Relaxed surfaces of CoGa3O6 (P21/m)

Miller indices refer to the conventional cell with roughly a = 12.1 Å, b = 3.0 Å, c = 5.7 Å, beta = 103.8°. A slab's termination, or an adsorbate's site, needn't be the most stable one. Unless it was free, the lattice is the bulk crystal's, which may come from another functional.

A (100) slab (2 Co, 6 Ga and 12 O atoms), relaxed in r2SCAN+U:
20
Lattice="2.9968 0 0 0 5.7579 0 0 0 23.902" pbc="T T F"
O 2.248 0.92 7.064
O 2.248 3.426 7.063
Ga 0.749 2.173 7.323
Ga 2.248 5.052 7.968
O 0.749 5.041 9.035
O 0.749 2.174 9.227
Ga 2.248 2.258 10.257
Co 0.749 5.074 10.946
O 2.248 0.561 11.066
O 2.248 3.868 11.127
O 0.749 1.939 12.775
O 0.749 5.246 12.836
Co 2.248 0.733 12.956
Ga 0.749 3.549 13.645
O 2.248 3.633 14.675
O 2.248 0.765 14.867
Ga 0.749 0.754 15.934
Ga 2.248 3.633 16.579
O 0.749 2.381 16.839
O 0.749 4.887 16.838

A (11-2) slab (10 Co, 30 Ga and 60 O atoms), relaxed in r2SCAN+U:
100
Lattice="8.3112 0 0 4.1725 11.7344 0 0 0 24.5074" pbc="T T F"
O 8.841 8.898 7.827
O 2.656 2.848 7.883
O 9.302 4.893 7.927
O 6.75 10.817 7.948
O 7.194 3.045 7.953
O 5.105 8.89 7.97
O 4.814 0.666 8.125
O 2.836 6.694 8.084
O 7.327 6.759 8.051
Ga 9.106 2.998 8.223
Ga 6.81 4.923 8.151
Ga 6.997 8.885 8.189
Co 4.92 10.763 8.239
Co 2.874 0.941 8.259
O 0.96 0.954 8.313
O 4.954 4.881 8.26
Ga 9.271 6.865 8.276
Ga 2.981 4.722 8.351
O 11.297 10.817 8.402
Ga 9.43 10.565 8.463
Ga 6.106 1.782 8.939
Ga 4.075 7.742 9.016
O 2.718 0.853 10.082
O 5.07 2.799 10.093
O 9.114 2.843 10.084
O 6.994 4.967 10.104
O 9.043 6.877 10.135
O 7.022 8.789 10.055
O 11.319 8.797 10.112
O 4.917 10.832 10.093
Co 0.817 0.99 10.241
O 3.109 4.785 10.232
Ga 4.994 4.756 10.236
O 7.193 0.896 10.305
O 5.137 6.804 10.283
O 9.441 10.695 10.34
Co 11.302 10.71 10.28
Ga 7.157 6.932 10.39
Ga 3.894 1.823 11.11
Ga 8.144 3.906 11.151
Ga 10.193 7.853 11.177
Ga 6.162 9.908 11.203
O 0.587 0.941 12.147
Ga 2.824 4.748 12.12
O 7.001 2.936 12.203
O 4.863 4.947 12.202
O 4.961 8.941 12.239
Co 9.148 10.708 12.246
O 11.097 10.862 12.217
O 5.042 0.892 12.29
Co 6.992 1.046 12.261
O 2.867 2.812 12.269
O 9.225 4.869 12.257
O 2.965 6.806 12.305
O 6.915 6.884 12.25
O 9.139 8.817 12.305
Ga 5.004 7.005 12.387
O 7.241 10.812 12.361
Ga 1.666 1.845 13.305
Ga 5.946 3.9 13.331
Ga 7.995 7.847 13.356
Ga 3.934 9.93 13.397
Ga 8.982 4.821 14.117
Co 4.837 1.043 14.228
O 6.698 1.058 14.168
O 2.691 4.949 14.225
O 8.946 10.857 14.202
Ga 2.834 6.997 14.272
O 4.719 6.968 14.275
Co 7.011 10.763 14.267
O 2.911 0.921 14.414
O 4.82 2.956 14.395
O 7.096 4.876 14.372
O 9.145 6.786 14.404
O 7.025 8.911 14.424
O 11.07 8.954 14.414
O 5.11 10.9 14.425
O 9.117 2.964 14.453
Ga 3.753 4.011 15.491
Ga 10.033 9.971 15.568
Ga 6.709 1.188 16.044
O 4.842 0.936 16.106
Ga 6.868 4.888 16.231
O 2.874 6.872 16.247
Ga 4.847 7.031 16.157
Co 4.954 10.812 16.248
O 6.868 10.799 16.194
Co 2.908 0.99 16.269
Ga 9.143 2.868 16.319
Ga 7.033 8.755 16.285
O 4.992 5.059 16.423
Ga 9.329 6.831 16.356
O 11.325 11.087 16.382
O 2.723 2.863 16.538
O 8.812 4.994 16.456
O 1.078 0.936 16.56
O 6.837 6.86 16.581
O 8.946 8.708 16.554
O 5.172 8.905 16.624
O 7.298 2.855 16.68

A (20-1) slab (6 Co, 18 Ga and 36 O atoms), relaxed in r2SCAN+U:
60
Lattice="2.9968 0 0 0 14.5846 0 0 0 26.8488" pbc="T T F"
O 0.749 6.237 7.072
O 2.248 13.784 7.099
Ga 2.248 5.395 7.634
Ga 0.749 12.923 7.597
O 2.248 8.684 7.726
O 0.749 1.392 7.794
O 0.749 11.15 7.845
O 2.248 3.628 7.934
Ga 0.749 7.772 8.402
Co 2.248 0.501 8.541
Ga 2.248 10.286 8.724
Co 0.749 2.87 8.87
O 2.248 6.622 9.305
O 0.749 14.023 9.324
O 2.248 1.949 9.803
O 0.749 9.329 9.814
O 0.749 4.37 10.071
O 2.248 11.764 10.077
Ga 2.248 5.264 10.573
Ga 0.749 12.659 10.594
Ga 0.749 9.289 11.646
Ga 2.248 1.844 11.66
O 2.248 0.116 12.332
O 0.749 2.706 12.256
O 0.749 7.565 12.318
O 2.248 10.106 12.324
O 2.248 5.182 12.427
O 0.749 12.469 12.467
Ga 2.248 6.94 13.383
Co 2.248 11.64 13.429
Co 0.749 14.109 13.419
Ga 0.749 4.225 13.466
O 0.749 5.983 14.422
O 2.248 13.281 14.382
O 0.749 1.06 14.524
O 2.248 3.6 14.531
O 0.749 11.05 14.517
O 2.248 8.459 14.592
Ga 2.248 1.876 15.203
Ga 0.749 9.322 15.189
Ga 0.749 5.902 16.276
Ga 2.248 13.091 16.255
O 2.248 6.795 16.778
O 0.749 13.986 16.772
O 2.248 1.836 17.035
O 0.749 9.216 17.046
O 0.749 4.543 17.544
O 2.248 11.727 17.525
Co 2.248 8.296 17.979
Ga 0.749 0.879 18.125
Co 0.749 10.664 18.308
Ga 2.248 3.393 18.447
O 0.749 7.538 18.915
O 2.248 0.016 19.003
O 0.749 2.481 19.123
O 2.248 9.773 19.055
Ga 0.749 5.77 19.215
Ga 2.248 12.827 19.252
O 0.749 11.966 19.75
O 2.248 4.928 19.777

A (11-2) slab (10 Co, 30 Ga and 60 O atoms), relaxed in r2SCAN+U:
100
Lattice="8.3112 0 0 4.1725 11.7344 0 0 0 24.4066" pbc="T T F"
O 4.582 2.888 7.783
O 10.876 8.82 7.826
O 2.702 1.069 7.922
O 9.14 2.821 7.887
O 6.942 4.921 7.928
O 9.029 6.982 7.896
O 7.139 8.782 7.901
Ga 2.672 3.011 8.071
O 3.011 4.983 8.127
O 4.811 10.824 8.082
Co 0.774 0.933 8.218
Ga 5.053 4.723 8.222
O 5.074 6.671 8.174
Ga 7.098 6.817 8.203
Ga 9.004 8.887 8.152
O 7.193 0.81 8.292
Ga 2.597 6.945 8.299
Co 11.25 10.696 8.28
O 9.291 10.92 8.295
Ga 4.497 1.073 8.429
Ga 8.121 3.92 8.951
Ga 6.109 9.872 9.007
O 0.616 0.918 10.046
O 2.835 2.946 9.988
O 6.974 2.909 10.007
O 4.93 8.869 10.027
O 9.11 8.916 10.04
O 4.856 4.887 10.139
O 3.006 6.765 10.143
O 6.94 6.849 10.086
O 11.063 10.857 10.12
O 5.084 0.93 10.233
Co 7.023 1.03 10.177
Ga 2.82 4.826 10.219
O 9.177 4.838 10.177
Ga 5.016 6.955 10.174
Co 9.106 10.765 10.228
O 7.191 10.798 10.262
Ga 1.839 1.853 11.049
Ga 8.115 7.822 11.082
Ga 5.959 3.844 11.202
Ga 3.931 9.843 11.199
O 6.753 1.032 12.082
Ga 8.941 4.761 12.087
O 4.755 6.974 12.085
O 8.911 10.867 12.138
Co 4.846 1.054 12.233
O 4.756 2.917 12.207
O 9.109 2.851 12.211
O 2.666 4.977 12.168
O 9.151 6.782 12.239
O 7.061 8.842 12.199
O 11.02 8.908 12.195
Co 6.971 10.706 12.173
O 2.906 0.893 12.269
O 7.062 4.785 12.321
Ga 2.876 6.998 12.319
O 5.065 10.727 12.325
Ga 7.886 1.916 13.208
Ga 5.858 7.915 13.205
Ga 3.702 3.937 13.325
Ga 9.978 9.906 13.357
O 4.626 0.962 14.145
Co 2.711 0.994 14.179
Ga 6.801 4.804 14.232
O 2.64 6.921 14.23
Ga 8.997 6.934 14.187
Co 4.794 10.729 14.23
O 6.733 10.83 14.174
O 0.754 0.902 14.286
O 4.877 4.91 14.321
O 8.811 4.995 14.264
O 6.961 6.872 14.267
O 2.707 2.843 14.367
O 6.887 2.891 14.38
O 4.843 8.85 14.4
O 8.982 8.813 14.419
O 11.201 10.841 14.361
Ga 5.708 1.887 15.4
Ga 3.696 7.84 15.455
Ga 7.32 10.686 15.977
O 2.526 0.84 16.112
Co 0.567 1.063 16.127
Ga 9.22 4.814 16.108
O 4.624 10.949 16.115
Ga 4.719 4.942 16.203
O 6.743 5.088 16.233
Ga 6.764 7.036 16.184
Co 11.043 10.826 16.189
O 7.006 0.935 16.325
Ga 2.813 2.872 16.255
O 8.806 6.777 16.28
Ga 9.145 8.748 16.336
O 4.678 2.978 16.506
O 2.788 4.777 16.511
O 4.875 6.838 16.479
O 10.989 8.939 16.52
O 9.115 10.69 16.485
O 9.252 2.939 16.581
O 7.235 8.872 16.623

A (001) slab (4 Co, 12 Ga and 24 O atoms), relaxed in r2SCAN+U:
40
Lattice="2.9968 0 0 0 12.0766 0 0 0 24.5523" pbc="T T F"
O 0.749 7.513 7.069
O 2.248 1.603 7.245
O 2.248 10.103 7.726
Co 2.248 12.046 7.791
O 0.749 4.142 7.873
Ga 0.749 9.048 8.033
Ga 0.749 6.045 8.06
Ga 2.248 3.082 8.297
O 0.749 0.056 8.854
O 2.248 6.183 9.126
O 0.749 8.663 9.923
O 2.248 2.552 10.12
Ga 0.749 11.783 10.639
O 0.749 4.649 10.946
Ga 2.248 5.645 10.863
O 2.248 10.815 10.949
Ga 2.248 8.859 11.085
Co 0.749 2.843 11.317
O 0.749 1.049 11.949
O 2.248 7.079 11.986
O 2.248 3.034 12.603
O 0.749 9.081 12.566
Co 2.248 1.24 13.235
Ga 0.749 7.301 13.468
O 0.749 5.345 13.603
O 2.248 11.511 13.607
Ga 0.749 10.514 13.689
Ga 2.248 4.377 13.913
O 0.749 1.531 14.432
O 2.248 7.496 14.63
O 0.749 9.976 15.426
O 2.248 4.027 15.699
Ga 0.749 1.001 16.255
Ga 2.248 7.111 16.519
Ga 2.248 10.115 16.492
O 2.248 12.017 16.679
Co 0.749 4.114 16.761
O 0.749 6.057 16.826
O 0.749 2.48 17.307
O 2.248 8.647 17.483

A (110) slab (8 Co, 24 Ga and 48 O atoms), relaxed in r2SCAN+U:
80
Lattice="5.7579 0 0 2.9033 12.111 0 0 0 25.6891" pbc="T T F"
O 6.291 2.365 6.944
O 4.999 8.501 6.918
Ga 6.323 3.97 7.74
Co 5.034 10.115 7.661
O 6.178 5.899 7.832
O 5.046 11.95 8.036
Ga 0.606 0.947 8.101
Ga 4.701 7.152 8.065
O 7.905 11.736 8.244
O 3.225 6.05 8.302
O 1.904 3.791 9.04
O 3.974 9.556 8.976
O 6.236 9.967 9.009
O 5.125 3.744 9.137
Ga 1.572 6.471 9.223
Ga 8.052 10.064 9.184
Ga 3.533 4.466 9.288
Co 6.345 11.862 9.428
O 3.567 1.519 9.804
O 0.72 1.447 9.908
O 5.245 7.548 9.868
O 2.141 8.109 9.876
Co 5.114 9.376 10.443
Ga 6.437 3.251 10.457
O 6.733 5.479 10.845
O 7.751 11.192 10.838
O 5.15 11.253 10.897
O 3.61 5.307 10.972
Ga 0.644 0.115 11.099
Ga 5.11 6.311 11.233
Ga 3.621 2.098 11.474
Ga 2.266 8.319 11.678
O 5.188 3.022 11.88
O 2.058 3.135 11.899
O 3.897 9.119 11.909
O 6.346 9.178 11.944
Co 6.469 11.025 12.341
Ga 2.301 5.059 12.355
O 0.7 0.72 12.827
O 3.569 0.748 12.751
O 2.203 6.941 12.862
O 5.093 6.914 12.938
Ga 6.36 2.603 13.334
Co 5.096 8.747 13.348
O 5.219 10.594 13.745
O 6.603 4.527 13.79
O 3.474 4.64 13.809
O 7.668 10.653 13.78
Ga 3.541 11.453 14.011
Ga 5.041 5.564 14.216
Ga 3.551 1.351 14.456
Ga 2.259 7.546 14.59
O 5.052 2.355 14.717
O 1.928 2.183 14.844
O 6.414 8.52 14.792
O 3.814 8.581 14.851
Ga 2.224 4.411 15.232
Co 6.45 10.397 15.246
O 3.416 0.114 15.821
O 2.183 6.215 15.781
O 3.666 11.664 15.813
O 5.094 6.142 15.885
Co 5.219 7.91 16.261
Ga 5.128 3.196 16.401
Ga 1.331 1.191 16.466
Ga 3.513 9.709 16.505
O 0.999 3.871 16.649
O 3.537 3.918 16.552
O 5.328 9.806 16.68
O 7.591 10.216 16.713
O 5.436 1.611 17.387
O 3.659 8.036 17.445
Ga 3.961 0.51 17.624
Ga 2.298 6.715 17.588
O 6.518 7.823 17.653
O 2.483 1.763 17.857
Ga 2.338 3.692 17.949
Co 6.531 9.658 18.028
O 2.37 5.297 18.745
O 6.565 11.272 18.771
